Relaxed structures from a DFT study of a Ga dangling bond (backed by two As and one O) near the interface of Al2O3 on Ga-terminated GaAs(001)

They can include metastable forms and reference structures, such as a clean host or a free molecule. Learned potentials proposed many of the starting structures, and made any amorphous part.

A reaction's end (Al56As48Ga56H3O95, charge +1), relaxed in HSE06:
258
Lattice="11.3358 0 0 0 11.3358 0 -0.0466 0.1965 31.2178" pbc="T T T"
O 1.763 4.118 0.23
Ga 8.667 8.703 0.172
Ga 2.571 8.822 0.234
Ga 8.159 2.75 0.268
Ga 5.788 5.512 0.337
Ga 0.134 11.256 0.32
Ga 5.258 0.479 0.487
Ga 2.867 2.92 0.971
As 9.817 4.295 1.388
As 1.262 7.152 1.476
As 7.07 7.271 1.49
As 4.104 10.058 1.704
As 9.902 10.06 1.748
As 1.344 1.344 1.91
As 6.964 1.458 1.877
As 4.373 4.445 1.97
Ga 8.469 5.745 2.916
Ga 11.228 2.973 2.99
Ga 2.698 5.849 3.04
Ga 5.617 8.613 3
Ga 11.307 8.536 3.054
Ga 8.457 0.047 3.198
Ga 5.713 2.968 3.335
Ga 2.794 11.355 3.292
As 9.863 7.124 4.445
As 9.861 1.565 4.505
As 1.341 4.349 4.451
As 4.177 7.231 4.46
As 7.011 9.958 4.532
As 4.218 1.507 4.612
As 7.153 4.437 4.566
As 1.337 9.926 4.58
Ga 11.278 0.103 5.903
Ga 2.757 2.948 5.93
Ga 5.612 5.809 5.884
Ga 11.287 5.753 5.901
Ga 8.463 8.537 5.903
Ga 5.644 0.079 5.98
Ga 8.496 2.958 5.97
Ga 2.805 8.582 5.971
As 1.364 1.499 7.346
As 4.22 4.364 7.309
As 9.877 9.996 7.309
As 7.067 1.526 7.359
As 9.907 4.353 7.378
As 1.375 7.157 7.35
As 7.033 7.17 7.355
As 4.215 10.006 7.381
Ga 8.492 0.085 8.734
Ga 5.628 2.948 8.748
Ga 2.817 5.759 8.743
Ga 2.792 0.089 8.773
Ga 11.299 2.913 8.771
Ga 8.458 5.752 8.768
Ga 5.641 8.598 8.779
Ga 11.305 8.606 8.751
As 1.402 4.336 10.138
As 4.224 1.517 10.164
As 9.893 1.478 10.191
As 7.053 4.336 10.208
As 4.216 7.178 10.184
As 9.875 7.19 10.166
As 1.389 10.001 10.214
As 7.084 10.024 10.157
Ga 0 5.77 11.522
Ga -0.017 0.095 11.634
Ga 5.676 0.106 11.55
Ga 2.783 2.919 11.554
Ga 8.461 2.873 11.605
Ga 5.65 5.796 11.602
Ga 2.808 8.567 11.636
Ga 8.476 8.615 11.589
As 9.963 4.31 12.917
As 4.178 4.355 12.939
As 1.413 1.533 13.042
As 1.363 7.121 13.038
As 7.042 7.255 13.033
As 4.304 10.014 12.967
As 9.916 9.978 13.046
As 7.047 1.465 13.069
Ga 8.555 5.762 14.221
Ga 2.908 0.09 14.343
Ga 5.55 2.958 14.343
Ga 2.821 5.712 14.437
Ga 0.002 2.989 14.452
Ga 0.004 8.574 14.48
Ga 5.609 8.647 14.539
Ga 8.484 11.342 14.471
As 7.035 4.46 15.547
As 4.222 1.521 15.849
As 9.903 1.516 15.811
As 9.896 7.032 15.835
As 4.038 7.266 15.839
As 1.599 9.964 15.765
As 1.438 4.308 16.014
As 7.152 9.976 16.06
Ga 8.236 2.915 16.896
Ga 5.742 5.985 16.929
Ga 0.237 0.18 16.965
Ga 5.872 0.375 17.242
Ga 8.291 8.089 17.329
Ga 2.53 2.49 17.38
Ga 0.203 5.982 17.374
Ga 2.672 8.6 17.663
O 7.01 1.792 17.887
O 6.731 7.274 17.937
O 0.95 7.681 17.948
H 3.984 4.26 18.031
H 5.237 5.034 18.049
O 1.368 1.216 18.163
O 11.21 10.42 18.445
O 8.7 3.711 18.476
O 3.562 3.633 18.652
O 4.313 8.338 18.675
O 4.81 11.245 18.698
Al 11.154 8.716 18.849
O 9.475 8.032 18.872
O 11.248 5.121 19.004
O 2.359 9.977 19.203
Al 7.559 2.419 19.5
Al 5.851 7.622 19.531
Al 1.159 11.281 19.548
Al 10.009 3.871 19.699
Al 4.058 9.737 19.787
Al 5.219 0.777 20.139
O 6.417 3.765 20.127
Al 4.516 3.976 20.234
O 6.932 0.752 20.318
O 9.149 2.298 20.302
O 4.902 6.011 20.305
O 0.359 3.208 20.388
Al 1.191 4.859 20.358
O 1.807 6.621 20.384
O 7.358 6.895 20.384
O 6.073 9.304 20.417
Al 8.884 7.714 20.571
O -0.011 8.647 20.631
O 4.396 2.205 20.806
Al 7.266 5.196 20.831
O 10.904 11.308 20.792
O 9.057 4.9 20.899
O 1.872 0.888 20.982
Al 3.441 6.756 21.012
O 2.944 4.518 21.131
O 8.732 9.382 21.108
O 3.825 8.467 21.17
Al 7.322 10.496 21.213
O 4.286 10.996 21.191
Al 9.724 1.128 21.373
Al 0.499 7.139 21.507
Al 10.387 9.838 21.619
Al 0.891 2.178 21.681
O 0.264 5.33 21.803
Al 3.382 1.149 21.856
O 9.877 7.155 22.047
O 8.556 0.238 22.24
Al 4.991 9.284 22.276
O 6.775 5.208 22.535
Al 9.924 5.281 22.469
O 10.747 1.866 22.625
O 2.151 2.716 22.828
O 6.455 10.319 22.842
O 3.47 6.509 22.853
Al 2.928 4.473 22.97
O 6.012 7.871 23.019
O 1.006 7.708 23.092
O 6.646 2.092 23.27
O 8.988 3.853 23.346
Al 5.364 6.178 23.272
O 10.724 9.708 23.349
O 3.97 0.791 23.473
Al 7.197 3.777 23.524
O 4.603 4.372 23.508
O 3.686 9.373 23.623
Al 7.648 0.35 23.774
Al 2.623 7.886 23.819
Al 10.605 7.651 23.894
Al 9.827 2.46 24.021
O 10.556 5.857 24.08
Al 7.115 8.86 24.094
O 1.463 0.684 24.285
Al 5.309 1.58 24.284
O 2.036 4.44 24.538
Al 0.352 10.667 24.514
Al 3.049 10.872 24.491
Al 1.525 2.578 24.625
O 8.216 10.19 24.583
O 8.754 7.825 24.691
O 8.743 1.397 24.847
O 11.144 3.105 24.956
O 5.226 6.281 25.019
O 1.736 9.701 25.064
O 6.405 0.494 25.222
O 6.743 4.197 25.154
Al 4.934 4.449 25.332
Al 10.82 4.809 25.432
O 4.596 2.647 25.454
O 2.298 7.177 25.485
Al 9.442 9.395 25.546
O 10.992 8.198 25.611
O 6.074 8.947 25.607
O 10.566 10.792 25.85
O 3.977 11.394 25.945
Al 2.221 5.447 26.021
Al 5.795 7.315 26.299
Al 1.312 8.46 26.262
Al 7.776 1.145 26.436
O 1.998 2.303 26.382
O 9.34 5.119 26.355
Al 5.636 10.514 26.386
Al 8.907 7.091 26.525
Al 3.677 1.731 26.599
O 3.747 4.856 26.618
Al 7.542 4.558 26.711
O 0.602 5.232 26.73
O 7.28 6.487 26.765
O 7.896 2.78 27.04
O 8.824 8.894 27.117
O 4.589 7.226 27.569
Al 10.521 11.097 27.581
O 6.674 11.48 27.612
O 9.056 0.692 27.811
Al 0.838 2.3 27.789
O 6.031 4.515 27.819
O 2.074 9.006 27.775
O 4.813 9.832 27.852
O 0.683 0.556 28.034
O 10.648 3.16 27.994
O 9.892 6.905 28.008
Al 10.346 5.164 28.128
O 4.335 1.676 28.206
Al 4.493 5.532 28.251
Al 8.986 2.654 28.435
Al 3.735 8.526 28.399
O 10.99 9.691 28.504
O 8.603 4.503 28.77
Al 9.634 8.546 28.779
Al 4.806 11.309 28.774
Al 1.412 10.349 28.924
O 2.986 5.401 29.047
O 1.849 2.842 29.119
Al 7.674 11.454 29.229
Al 6.924 4.846 29.307
O 3.007 11.297 29.286
Al 3.125 1.722 29.529
O 0.074 5.343 29.584
O 5.65 6.015 29.739
O 8.414 9.847 29.724
Al 1.698 4.59 29.774
O 8.269 1.847 29.883
O 3.518 8.481 30.075
O 5.991 11.453 30.078
H 10.77 0.961 30.401
O 9.78 7.73 30.476
O 1.17 10.14 30.703
O 6.899 4.234 30.944
O 3.934 1.976 31.046
Ga 10.855 6.264 31.146

A reaction's end (Al56As48Ga56H3O95, charge +1), relaxed in HSE06:
258
Lattice="11.3358 0 0 0 11.3358 0 -0.0466 0.1965 31.2178" pbc="T T T"
O 1.749 4.099 0.242
Ga 8.667 8.7 0.16
Ga 2.566 8.825 0.236
Ga 8.163 2.746 0.255
Ga 5.8 5.498 0.324
Ga 0.13 11.258 0.319
Ga 5.264 0.474 0.49
Ga 2.865 2.91 0.979
As 9.812 4.294 1.387
As 1.255 7.152 1.475
As 7.066 7.268 1.483
As 4.1 10.058 1.708
As 9.894 10.059 1.744
As 1.338 1.34 1.919
As 6.964 1.466 1.876
As 4.373 4.446 1.962
Ga 8.462 5.747 2.914
Ga 11.222 2.974 2.99
Ga 2.694 5.849 3.034
Ga 5.612 8.609 2.998
Ga 11.298 8.536 3.053
Ga 8.451 0.049 3.195
Ga 5.706 2.971 3.335
Ga 2.788 11.354 3.299
As 9.852 7.128 4.447
As 9.851 1.568 4.507
As 1.333 4.354 4.451
As 4.167 7.231 4.461
As 7.002 9.961 4.531
As 4.209 1.513 4.617
As 7.142 4.441 4.57
As 1.325 9.928 4.585
Ga 11.265 0.107 5.908
Ga 2.743 2.955 5.935
Ga 5.598 5.812 5.889
Ga 11.276 5.757 5.901
Ga 8.45 8.542 5.906
Ga 5.633 0.082 5.981
Ga 8.483 2.96 5.972
Ga 2.793 8.583 5.973
As 4.2 4.375 7.32
As 9.859 10.005 7.317
As 1.346 1.507 7.354
As 7.051 1.532 7.365
As 9.892 4.359 7.38
As 1.358 7.163 7.356
As 7.015 7.179 7.361
As 4.199 10.01 7.383
Ga 8.473 0.095 8.746
Ga 2.775 0.093 8.775
Ga 11.277 2.92 8.779
Ga 5.605 2.951 8.751
Ga 2.798 5.772 8.756
Ga 8.44 5.757 8.768
Ga 5.623 8.607 8.788
Ga 11.288 8.615 8.756
As 1.381 4.344 10.148
As 4.205 1.516 10.172
As 9.867 1.492 10.209
As 7.027 4.345 10.207
As 4.191 7.201 10.203
As 9.853 7.199 10.168
As 1.368 10.014 10.222
As 7.061 10.036 10.173
Ga 11.312 5.783 11.525
Ga 5.653 0.114 11.574
Ga 11.3 0.108 11.644
Ga 2.758 2.916 11.557
Ga 8.418 2.883 11.616
Ga 5.625 5.803 11.602
Ga 8.459 8.626 11.595
Ga 2.783 8.596 11.662
As 4.163 4.35 12.934
As 9.922 4.327 12.913
As 1.338 7.135 13.045
As 7.006 7.271 13.036
As 4.258 10.065 13.02
As 1.39 1.543 13.056
As 7.006 1.48 13.104
As 9.895 9.989 13.053
Ga 8.541 5.8 14.217
Ga 2.894 0.173 14.437
Ga 5.467 2.94 14.391
Ga 11.301 3.004 14.438
Ga 2.777 5.678 14.413
Ga -0.012 8.597 14.493
Ga 5.571 8.668 14.545
Ga 8.45 11.337 14.481
As 7.044 4.424 15.536
As 9.891 1.505 15.796
As 9.858 7.071 15.837
As 3.935 7.269 15.838
As 1.588 9.98 15.79
As 4.117 1.652 16.001
As 1.376 4.327 15.977
As 7.098 9.993 16.081
Ga 5.84 6.17 16.664
Ga 8.261 2.891 16.917
Ga 0.227 0.199 16.994
Ga 5.817 0.419 17.241
Ga 0.176 5.992 17.342
Ga 8.268 8.122 17.352
Ga 2.373 2.709 17.628
Ga 2.606 8.666 17.745
H 5.283 4.267 17.765
H 4.586 4.564 17.81
O 6.999 1.804 17.884
O 6.703 7.217 17.92
O 0.905 7.699 17.932
O 1.292 1.234 18.208
O 11.184 10.408 18.445
O 8.699 3.712 18.474
O 4.313 8.422 18.6
O 4.791 11.263 18.706
Al 11.101 8.708 18.846
O 11.254 5.079 18.929
O 9.424 8.027 18.883
O 2.867 3.88 19.01
O 2.341 9.992 19.245
Al 7.54 2.43 19.51
Al 5.778 7.621 19.526
Al 1.117 11.29 19.583
Al 10.024 3.882 19.697
Al 4.072 9.759 19.789
Al 5.205 0.793 20.144
O 6.353 3.778 20.05
O 4.865 6.008 20.118
Al 4.354 4.009 20.169
Al 1.356 4.761 20.155
O 6.917 0.771 20.32
O 9.134 2.305 20.309
O 1.871 6.592 20.307
O 0.346 3.172 20.358
O 7.299 6.9 20.376
O 6.081 9.328 20.386
Al 8.842 7.684 20.594
O -0.015 8.603 20.611
O 4.343 2.222 20.748
Al 7.211 5.189 20.799
O 10.889 11.275 20.788
O 9.02 4.918 20.861
O 1.848 0.883 21.018
Al 3.465 6.668 21.04
O 3.911 8.402 21.123
O 8.724 9.364 21.116
Al 7.324 10.501 21.204
O 4.278 11.005 21.196
O 3.058 4.647 21.31
Al 9.731 1.123 21.362
Al 0.557 7.072 21.429
O 0.273 5.295 21.649
Al 10.388 9.795 21.609
Al 0.89 2.208 21.686
Al 3.371 1.162 21.856
O 9.862 7.137 22.048
O 8.554 0.239 22.225
Al 5.021 9.252 22.272
Al 9.964 5.266 22.402
O 6.719 5.189 22.507
O 10.754 1.853 22.622
O 2.157 2.727 22.839
O 6.464 10.313 22.834
O 3.546 6.558 22.911
O 1.039 7.67 23.031
O 6.043 7.86 23.045
Al 2.968 4.467 23.069
O 6.654 2.105 23.27
O 8.999 3.854 23.307
O 10.742 9.677 23.336
Al 5.377 6.179 23.354
O 3.982 0.83 23.477
Al 7.208 3.789 23.513
O 4.617 4.378 23.644
O 3.703 9.388 23.588
Al 7.654 0.337 23.763
Al 10.636 7.619 23.844
Al 2.63 7.907 23.814
Al 9.823 2.461 24.005
O 10.617 5.822 24.025
Al 7.14 8.845 24.107
O 1.481 0.668 24.282
Al 5.33 1.602 24.296
Al 0.374 10.648 24.488
Al 3.072 10.878 24.47
Al 1.519 2.555 24.629
O 2.003 4.433 24.573
O 8.243 10.179 24.566
O 8.769 7.806 24.689
O 8.752 1.387 24.835
O 11.142 3.082 24.958
O 1.761 9.669 25.019
O 5.295 6.283 25.099
O 6.42 0.482 25.213
O 6.814 4.216 25.158
Al 5.01 4.448 25.437
Al 10.865 4.803 25.4
O 4.673 2.638 25.527
O 2.31 7.171 25.481
Al 9.474 9.378 25.516
O 11.013 8.168 25.578
O 6.109 8.949 25.63
O 10.602 10.769 25.834
O 3.986 11.383 25.94
Al 2.232 5.451 26.035
Al 1.324 8.453 26.246
O 9.387 5.132 26.327
Al 7.79 1.141 26.422
O 2.015 2.286 26.38
Al 5.853 7.33 26.36
Al 5.648 10.517 26.386
Al 8.958 7.091 26.513
Al 3.694 1.717 26.609
O 3.743 4.857 26.647
Al 7.606 4.567 26.721
O 0.612 5.228 26.741
O 7.337 6.501 26.827
O 7.915 2.773 27.03
O 8.869 8.9 27.103
O 4.605 7.234 27.591
Al 10.532 11.081 27.564
O 6.684 11.484 27.61
O 9.072 0.683 27.798
Al 0.851 2.291 27.786
O 6.03 4.525 27.777
O 2.081 9.013 27.759
O 4.824 9.835 27.855
O 0.69 0.549 28.03
O 10.665 3.158 27.991
O 9.943 6.91 27.999
Al 10.394 5.167 28.095
O 4.34 1.666 28.221
Al 4.487 5.539 28.261
Al 9.004 2.647 28.42
Al 3.736 8.535 28.398
O 11.005 9.69 28.51
O 8.601 4.509 28.716
Al 9.655 8.54 28.77
Al 4.815 11.305 28.784
Al 1.416 10.347 28.924
O 1.857 2.835 29.121
O 2.994 5.4 29.082
Al 7.686 11.452 29.218
Al 6.928 4.847 29.273
O 3.013 11.287 29.294
Al 3.127 1.712 29.537
O 0.081 5.332 29.586
O 5.656 6.006 29.728
O 8.422 9.843 29.714
Al 1.702 4.578 29.786
O 8.284 1.847 29.872
O 3.508 8.487 30.072
O 6.004 11.45 30.083
H 10.769 0.97 30.405
O 9.78 7.724 30.47
O 1.168 10.145 30.706
O 6.913 4.231 30.913
O 3.933 1.968 31.055
Ga 10.853 6.258 31.138
